Relaxed crystal structures

CeSn3O8 (P2/c), relaxed in r2SCAN:
{"group": "P2/c", "cell": {"a": 9.875, "b": 5.71, "c": 5.344, "beta": 86.22}, "sites": [["Ce", "2e", 0, 0.2148, 0.25], ["Sn", "4g", 0.2603, 0.6677, 0.2813], ["Sn", "2f", 0.5, 0.1612, 0.25], ["O", "4g", 0.1238, 0.91, 0.4158], ["O", "4g", 0.1398, 0.4303, 0.4991], ["O", "4g", 0.3904, 0.8898, 0.0901], ["O", "4g", 0.3675, 0.3851, 0.1031]]}

Na2CeHgF8 (P4/nmm), relaxed in r2SCAN:
{"group": "P4/nmm", "origin": 2, "cell": {"a": 5.483, "c": 10.95}, "sites": [["Na", "2a", 0.75, 0.25, 0], ["Na", "2c", 0.25, 0.25, 0.2408], ["Ce", "2c", 0.25, 0.25, 0.7649], ["Hg", "2b", 0.75, 0.25, 0.5], ["F", "8j", 0.0099, 0.0099, 0.6284], ["F", "8j", 0.0106, 0.0106, 0.8699]]}

K2CeHgF8 (P4/n), relaxed in r2SCAN:
{"group": "P4/n", "origin": 2, "cell": {"a": 5.822, "c": 11.45}, "sites": [["Hg", "2a", 0.25, 0.75, 0], ["K", "2b", 0.25, 0.75, 0.5], ["Ce", "2c", 0.25, 0.25, 0.2491], ["K", "2c", 0.25, 0.25, 0.7592], ["F", "8g", 0.5007, 0.4504, 0.1175], ["F", "8g", 0.4695, 0.4781, 0.3517]]}
